Relaxed structures: amorphous La80Si20 oxide

A learned potential made each cell by melting and quenching, and DFT then relaxed it at 0 K.

A cell of the glass, with its volume free (La30O61Si8), relaxed in r2SCAN+rVV10:
99
Lattice="11.5218 0 0 0 11.5218 0 0 0 11.5218" pbc="T T T"
La 8.954 3.412 0.129
O 3.985 6.371 0.21
Si 5.843 3.767 0.259
O 7.802 7.805 0.265
La 4.225 0.629 0.433
La 2.264 8.358 0.432
La 5.637 8.681 0.612
La 9.967 8.704 0.631
La 7.948 0.147 0.671
O 0.51 9.75 0.683
O 10.853 2.129 0.859
La 0.568 4.252 1.137
O 9.713 5.031 1.43
O 2.668 3.673 1.83
O 5.677 4.094 1.801
O 1.294 6.57 1.791
O 8.141 2.108 1.86
O 6.028 10.74 1.864
O 2.786 0.372 2.134
O 3.781 8.534 2.072
O 9.162 10.355 2.358
La 3.811 5.522 2.551
O 6.083 7.06 2.84
O 10.602 7.641 2.836
La 8.479 6.211 2.995
Si 0.641 7.251 3.135
La 10.013 2.131 3.425
O 0.357 3.539 3.409
O 1.303 8.697 3.597
La 3.383 10.235 3.621
La 2.455 2.247 3.651
La 6.398 2.676 3.715
La 7.217 10.461 3.913
O 8.045 4.255 3.974
O 0.267 0.522 4.15
La 10.785 9.992 4.152
O 4.643 0.811 4.327
Si 5.488 7.353 4.329
O 8.122 0.988 4.38
O 4.303 3.94 4.358
O 1.025 6.286 4.371
O 3.949 6.808 4.574
O 5.437 8.947 4.678
O 8.752 8.703 5.028
O 9.664 6.232 5.215
O 6.403 6.553 5.431
La 0.292 4.412 5.661
O 9.932 2.807 5.78
O 1.814 2.698 5.949
O 2.288 10.14 5.91
Si 9.563 7.652 6.013
La 2.053 7.832 5.951
O 6.787 10.9 6.149
O 6.686 2.819 6.272
La 8.276 4.665 6.308
La 4.477 5.014 6.388
O 11.064 8.193 6.43
La 0.769 0.609 6.526
O 10.201 11.005 6.511
La 4.9 0.91 6.592
La 8.493 1.072 6.681
La 6.469 8.724 6.929
O 1.769 5.716 7.192
O 4.256 7.535 7.285
O 8.678 7.527 7.397
O 2.859 0.801 7.727
O 4.382 3.115 7.8
O 10.459 4.831 7.765
O 6.808 5.305 8.078
O 5.134 10.445 8.278
O 11.509 2.377 8.397
La 10.098 9.68 8.546
O 6.779 0.892 8.587
O 7.685 9.866 8.721
La 2.37 2.754 8.803
Si 10.415 3.519 8.771
O 8.879 2.975 8.877
La 6.378 3.215 8.92
Si 4.159 7.31 8.888
La 2.836 10.436 8.989
O 0.545 10.759 8.959
O 4.085 5.673 9.145
La 0.466 6.217 9.051
Si 6.476 10.897 9.118
O 2.695 7.887 9.4
O 5.541 7.832 9.59
La 7.786 6.751 9.69
O 10.356 7.658 9.946
O 10.839 4.236 10.202
O 2.486 1.104 10.457
O 1.999 4.934 10.539
Si 3.582 5.253 10.655
O 6.244 10.87 10.715
O 4.41 3.845 10.907
O 9.697 10.75 10.851
O 6.916 4.738 10.991
O 3.656 10.046 11.178
La 0.316 0.297 11.26
O 6.296 2.246 11.383

A cell of the glass, with its volume free (La30O59Si7), relaxed in r2SCAN+rVV10:
96
Lattice="11.5987 0 0 0 11.5987 0 0 0 11.5987" pbc="T T T"
O 6.607 1.22 0.065
La 9.456 2.437 0.052
O 3.934 11.115 0.1
O 7.937 4.133 0.263
O 2.42 5.417 0.511
O 6.4 8.138 0.749
O 1.748 9.8 0.761
O 10.427 10.33 0.772
La 1.548 3.458 1.087
O 10.553 5.778 1.127
La 5.732 3.299 1.431
La 1.244 7.217 1.424
Si 6.993 0.589 1.533
O 3.515 2.449 1.531
La 7.966 6.349 1.504
O 5.7 5.543 1.604
O 7.199 10.59 1.599
La 4.855 9.478 1.761
O 1.007 0.53 1.983
O 10.844 3.242 2.045
O 8.211 1.531 2.127
Si 1.436 10.586 2.147
O 9.315 8.465 2.168
Si 10.3 9.779 2.282
O 3.447 7.637 2.42
Si 10.657 4.839 2.471
O 5.774 0.844 2.617
O 0.313 9.483 2.758
O 2.793 10.54 3.033
O 0.518 5.253 3.109
O 9.266 5.01 3.271
O 9.672 10.746 3.439
La 3.532 1.259 3.551
La 11.181 1.392 3.642
La 4.942 5.969 3.737
O 7.119 6.913 3.661
O 5.426 3.553 3.877
La 7.595 9.185 3.928
O 5.195 9.292 4.228
La 7.401 1.655 4.473
O 1.673 2.505 4.507
La 2.931 8.655 4.713
O 0.29 11.242 5.036
O 2.99 6.395 5.238
O 9.618 1.516 5.261
La 8.262 5.694 5.351
La 1.257 4.734 5.485
O 8.982 8.407 5.617
O 7.384 11.17 5.62
O 4.724 1.279 5.661
O 5.951 5.639 5.948
O 2.734 10.983 5.917
O 10.542 5.262 6.016
O 7.803 3.423 6.096
La 9.701 10.818 6.086
Si 1.176 10.608 6.239
O 0.924 8.994 6.328
La 5.383 3.369 6.432
La 5.137 10.649 6.614
La 2.293 1.666 7.023
La 10.593 7.482 7.031
O 3.887 8.661 6.972
O 3.239 4.144 7.083
La 9.913 2.934 7.217
O 0.611 3.188 7.275
La 4.446 6.571 7.389
O 0.722 11.448 7.545
O 9.616 0.534 7.929
O 8.664 6.488 8.208
O 0.469 6.163 8.388
O 6.069 2.579 8.604
O 5.336 11.522 8.682
O 10.926 9.09 8.775
La 7.58 0.713 8.988
La 1.734 8.159 9.036
O 7.702 9.004 9.117
La 1.924 4.346 9.177
Si 7.725 7.395 9.232
O 2.579 2.1 9.255
O 3.21 6.298 9.302
O 6.234 6.67 9.253
O 8.88 2.95 9.401
La 11.165 11.095 9.64
La 7.013 4.334 9.691
O 1.957 10.485 9.861
La 4.462 1.44 10.267
La 10.61 5.889 10.332
O 9.035 0.168 10.654
O 8.473 7.046 10.704
O 0.058 3.713 10.782
O 5.008 3.973 10.851
O 0.543 7.41 10.912
O 3.461 8.595 10.977
Si 2.832 10.086 11.14
La 4.501 6.44 11.342
La 8.342 9.493 11.443

A cell of the glass, with its volume free (La30O61Si8), relaxed in r2SCAN+rVV10:
99
Lattice="11.5085 0 0 0 11.5085 0 0 0 11.5085" pbc="T T T"
O 0.801 3.018 0.037
La 6.716 6.09 0.01
O 3.954 7.279 0.133
La 1.745 8.454 0.182
O 3.456 2.208 0.416
La 2.726 4.697 0.67
O 5.072 4.417 0.795
O 0.875 6.231 0.85
O 0.516 10.333 0.821
La 7.802 1.77 0.912
O 7.9 4.466 1.302
La 9.345 9.414 1.328
La 5.091 9.037 1.493
O 9.019 6.891 1.972
O 9.334 0.219 2.076
O 1.543 0.98 2.113
O 5.979 6.872 2.192
La 11.312 2.638 2.266
Si 8.856 5.289 2.339
O 6.101 1.661 2.48
O 7.2 9.663 2.51
O 10.36 4.767 2.59
La 3.702 1.621 2.674
O 4.173 10.895 2.723
La 11.492 6.949 2.932
O 2.008 8.356 2.865
La 5.69 4.638 3.018
O 1.791 3.511 3.126
O 3.337 5.486 3.159
La 1.1 10.547 3.244
O 8.923 2.347 3.348
O 10.611 9.134 3.403
Si 9.392 0.794 3.602
O 7.967 5.245 3.727
La 7.352 7.65 3.983
La 6.202 11.267 3.994
O 10.953 0.916 4.08
Si 2.403 4.591 4.164
O 5.425 8.992 4.515
La 3.618 7.579 4.574
O 8.568 0.017 4.75
O 1.209 5.65 4.734
O 5.579 6.189 4.899
O 4.086 1.16 5.211
O 10.368 6.617 5.202
La 8.52 3.652 5.408
O 3.211 4.051 5.425
O 6.149 2.945 5.46
O 10.945 3.907 5.706
Si 11.355 5.482 5.793
La 10.039 9.641 5.785
O 0.712 10.754 5.927
O 7.884 8.711 6.069
Si 5.147 1.87 6.228
O 3.197 9.114 6.311
La 11.03 1.436 6.595
O 5.981 0.474 6.709
La 5.444 5.058 6.861
La 5.62 9.235 6.948
O 7.905 5.115 7.113
La 2.655 11.369 7.23
O 0.367 5.811 7.289
O 3.281 6.248 7.268
O 1.517 1.857 7.428
O 8.831 2.366 7.371
O 4.59 2.672 7.552
La 1.423 8.075 7.587
O 9.759 11.234 7.592
La 2.068 4.099 7.711
O 5.991 7.235 7.866
La 8.374 7.298 7.948
O 10.537 8.47 7.856
La 7.748 0.567 8.288
O 7.403 9.608 8.823
O 4.297 9.385 8.985
O 1.394 10.152 8.95
La 8.376 3.908 9.168
O 10.944 3.821 9.364
La 4.121 6.762 9.414
O 3.783 0.474 9.488
O 6.029 4.859 9.519
La 10.722 10.225 9.549
O 1.672 7.196 9.661
O 3.098 4.484 9.776
O 11.278 1.168 9.959
O 8.77 6.054 9.967
O 7.138 2.076 10.076
La 4.83 2.822 10.115
Si 4.293 10.564 10.084
La 11.094 6.187 10.361
Si 7.205 9.845 10.418
Si 11.062 2.681 10.523
O 5.843 10.757 10.681
O 8.449 10.796 10.897
O 10.637 8.328 11.057
La 1.806 0.631 11.269
O 7.048 8.513 11.309
O 3.426 10.207 11.411
O 9.743 2.762 11.486

A cell of the glass, with its volume free (La30O59Si7), relaxed in r2SCAN+rVV10:
96
Lattice="11.5343 0 0 0 11.5343 0 0 0 11.5343" pbc="T T T"
La 6.009 4.943 0.028
La 2.381 6.437 0.039
O 4.322 1.546 0.132
O 3.525 4.388 0.441
O 8.075 8.462 0.389
La 3.044 11.044 0.422
La 9.134 10.799 0.569
O 5.132 10.045 0.887
Si 8.259 6.977 1.083
O 7.395 0.741 1.171
O 10.351 1.236 1.285
O 2.491 8.718 1.263
O 10.658 3.701 1.842
O 1.404 2.098 1.85
O 9.666 6.962 1.922
La 8.252 2.646 2.114
O 6.083 3.555 2.122
O 7.034 6.602 2.094
Si 11.347 2.2 2.157
La 3.763 3.013 2.197
La 4.586 7.992 2.235
La 0.284 8.712 2.269
O 3.699 0.559 2.693
O 9.476 9.866 2.685
La 5.908 11.388 2.711
O 1.21 6.403 2.794
O 4.259 5.677 3.044
O 6.159 9.233 3.523
La 10.826 5.527 3.562
O 7.982 0.944 3.738
O 0.805 10.42 3.699
O 11.146 1.882 3.767
La 8.313 8.165 3.93
La 1.962 0.867 4.214
La 6.125 4.985 4.206
O 10.656 7.759 4.429
O 3.552 8.201 4.522
La 10.076 11.225 4.509
O 8.543 5.257 4.592
O 3.023 3.085 4.68
La 2.653 6.023 4.654
O 6.621 2.735 5.147
Si 7.315 1.27 5.199
O 6.235 0.082 5.442
La 5.328 9.422 5.704
O 8.639 9.607 5.698
O 6.355 7.272 5.762
La 1.763 9.351 5.753
O 3.36 11.042 5.799
O 4.849 4.928 6.103
O 10.659 4.991 6.088
O 8.589 1.171 6.225
Si 9.044 5.171 6.173
Si 2.6 3.114 6.284
O 1.397 2.002 6.447
O 11.287 10.66 6.443
O 1.417 7.246 6.533
O 2.13 4.624 6.608
O 8.553 6.645 6.77
La 10.387 8.367 6.808
O 8.458 3.987 7.088
La 10.512 2.455 7.165
Si 7.045 7.167 7.255
O 3.711 2.668 7.425
La 6.125 3.362 7.505
O 4.024 8.551 7.671
La 3.708 0.344 7.915
La 3.997 6.143 7.891
O 7.036 8.639 7.966
La 8.158 10.979 7.957
O 1.916 10 8.14
O 6.001 0.993 8.325
La 0.69 5.63 8.258
O 6.345 6.092 8.255
O 10.405 6.868 8.559
O 9.869 0.939 8.758
Si 2.99 9.018 8.866
O 9.941 9.571 8.858
O 11.217 3.613 9.02
La 0.112 11.125 9.256
O 2.71 5.137 9.46
O 2.297 7.753 9.548
O 2.168 0.77 9.818
O 5.385 3.568 9.752
O 3.914 9.98 9.833
La 3.078 2.977 10.136
O 7.463 10.796 10.252
La 10.218 7.86 10.471
La 6.06 8.932 10.459
La 6.445 1.437 10.663
La 10.106 4.189 10.925
O 0.125 6.009 10.971
O 8.397 5.977 11.334
O 7.982 3.202 11.388
O 4.928 7.045 11.426
O 11.279 9.803 11.49

A cell of the glass, with its volume free (La30O61Si8), relaxed in r2SCAN+rVV10:
99
Lattice="11.6011 0 0 0 11.6011 0 0 0 11.6011" pbc="T T T"
O 6.847 10.697 0.254
O 9.675 2.896 0.374
O 0.155 6.406 0.392
Si 10.281 7.147 0.528
La 8.39 0.962 0.73
O 4.9 1.307 0.672
O 6.821 7.828 0.679
O 9.182 5.967 0.794
O 11.239 0.476 0.995
O 0.959 2.871 1.055
O 10.256 8.246 1.752
O 1.446 9.661 1.819
Si 0.366 1.612 1.899
La 3.23 11.096 1.891
La 10.795 4.384 1.963
La 6.891 5.764 1.988
Si 5.38 1.954 2.104
O 5.01 3.565 2.111
La 2.849 4.966 2.133
O 4.578 6.599 2.054
O 6.952 1.781 2.505
La 6.952 9.644 2.46
O 8.922 11.035 2.635
O 1.48 0.811 2.795
O 10.931 2.205 3.029
La 11.214 10.392 3.054
O 0.832 5.362 3.24
O 4.656 9.787 3.192
O 4.474 1.252 3.252
O 8.943 4.934 3.439
O 7.263 7.565 3.543
La 9.564 7.341 4.133
La 4.716 7.491 4.292
O 3.547 5.33 4.443
La 8.366 0.903 4.478
O 0.283 8.288 4.595
O 6.951 10.613 4.826
La 4.875 3.332 4.875
La 0.866 1.769 4.967
Si 8.486 4.499 4.952
O 6.862 4.72 5.01
O 10.514 0.183 5.165
O 1.45 10.661 5.163
La 4.662 11.368 5.221
O 8.963 3.044 5.468
La 1.441 5.891 5.507
O 2.84 8.356 5.475
Si 1.378 9.076 5.532
O 3.178 1.794 5.655
O 6.241 1.601 5.812
O 0.634 3.84 5.804
O 9.186 5.63 5.945
O 9.247 8.497 5.95
O 5.668 7.666 6.453
La 7.227 9.47 6.863
O 0.878 8.919 7.105
O 5.05 10.296 7.129
O 4.915 4.123 7.156
La 11.428 11.129 7.229
La 6.903 5.908 7.317
La 10.551 3.739 7.404
O 2.984 6.138 7.401
O 0.594 1.633 7.532
O 0.019 5.886 7.797
La 2.941 1.958 7.937
La 10.285 7.713 7.88
La 6.983 2.144 7.969
La 3.72 8.546 7.969
Si 3.981 5.088 8.101
O 9.464 1.214 8.285
O 8.175 4.136 8.275
O 9.494 10.121 8.257
O 8.025 7.544 8.523
O 2.941 11.097 8.564
O 7.305 11.32 8.796
O 3.063 4.071 9.007
O 5.03 5.919 9.029
Si 8.922 11.459 9.008
O 4.974 1.746 9.073
O 11.086 3.877 9.719
O 5.424 8.915 9.767
O 0.597 10.826 9.816
La 1.31 5.507 9.904
Si 2.131 11.365 9.937
O 2.396 7.7 10.125
O 2.097 1.362 10.24
La 5.265 11.277 10.169
La 11.325 1.713 10.46
O 7.202 2.429 10.547
O 9.397 11.431 10.537
La 8.513 4.306 10.573
La 7.794 8.868 10.554
O 10.137 7.933 10.682
La 4.875 3.389 10.896
O 2.934 10.582 11.143
La 4.684 7.063 11.21
O 6.358 5.087 11.432
La 0.915 8.955 11.364
O 3.209 5.144 11.483

A cell of the glass, with its volume free (La30O59Si7), relaxed in r2SCAN+rVV10:
96
Lattice="11.4554 0 0 0 11.4554 0 0 0 11.4554" pbc="T T T"
La 0.803 8.73 0.307
O 9.634 3.273 0.387
O 1.285 4.017 0.475
Si 2.743 11.209 0.542
La 6.601 11.354 0.519
O 2.649 1.374 0.571
O 4.273 10.641 0.645
La 10.797 5.319 0.701
Si 9.557 10.252 0.703
La 6.829 4.532 0.9
Si 6.545 7.593 0.959
La 3.169 5.772 1.05
O 8.058 6.95 1.14
O 6.739 2.195 1.353
O 5.528 6.46 1.607
O 0.924 6.771 1.631
O 8.778 11.334 1.636
O 6.369 8.968 1.788
O 10.321 9.258 1.758
O 1.913 10.494 1.783
O 11.288 1.464 2.043
La 9.039 2.092 2.446
La 1.751 2.692 2.58
O 3.548 4.252 2.896
O 3.335 7.659 2.871
O 9.977 5.56 2.951
O 5.978 11.448 3.048
La 4.272 9.851 3.075
La 5.364 2.398 3.265
O 6.766 4.347 3.27
La 8.921 7.747 3.369
La 11.433 10.932 3.531
O 3.326 1.073 3.692
La 1.377 6.931 3.886
O 0.697 4.516 4.031
La 5.084 6.171 3.977
Si 10.551 4.688 4.189
O 9.606 0.524 4.431
O 9.715 3.346 4.435
O 11.386 8.65 4.415
O 7.303 6.739 4.723
O 1.025 1.38 4.839
La 7.44 11.147 4.764
O 6.882 1.944 4.895
Si 2.545 0.795 5.103
O 5.173 8.809 5.058
O 8.665 9.131 5.208
O 2.439 10.629 5.339
O 3.209 6.328 5.357
La 7.633 4.484 5.536
O 10.107 5.657 5.5
O 5.085 4.158 5.778
La 2.674 4.278 6.253
O 3.204 1.617 6.352
La 3.3 8.462 6.444
La 10.402 1.822 6.48
O 0.884 6.388 6.565
La 6.957 8.134 6.63
La 10.741 8.794 6.695
La 5.673 2.189 6.946
O 0.131 3.893 6.882
Si 11.049 5.411 6.859
O 8.324 2.794 7.106
O 6.471 11.236 7.143
O 11.04 10.984 7.234
O 7.271 6.128 7.6
O 4.072 10.188 7.963
O 4.636 7.578 8.075
O 1.459 8.719 8.137
O 8.853 8.799 8.101
O 10.388 5.976 8.205
La 1.844 11.28 8.203
Si 5.416 11.038 8.39
O 3.02 4.739 8.501
O 5.895 3.372 8.839
O 4.716 0.956 8.903
O 10.172 1.62 9.009
La 5.496 5.596 9.029
La 1.368 6.527 9.013
La 8.94 10.987 9.125
O 1.674 1.76 9.297
La 8.3 3.059 9.436
O 6.167 10.224 9.565
La 8.691 7.21 9.815
La 3.619 2.772 10.032
La 4.258 8.885 10.075
O 7.677 1.001 10.218
O 7.786 5.182 10.324
O 10.992 7.114 10.614
O 2.198 10.525 10.595
O 2.63 7.369 10.788
O 6.159 7.588 10.811
La 0.029 1.781 10.976
O 8.498 9.578 11.127
O 10.698 10.869 11.141
O 4.681 4.504 11.221
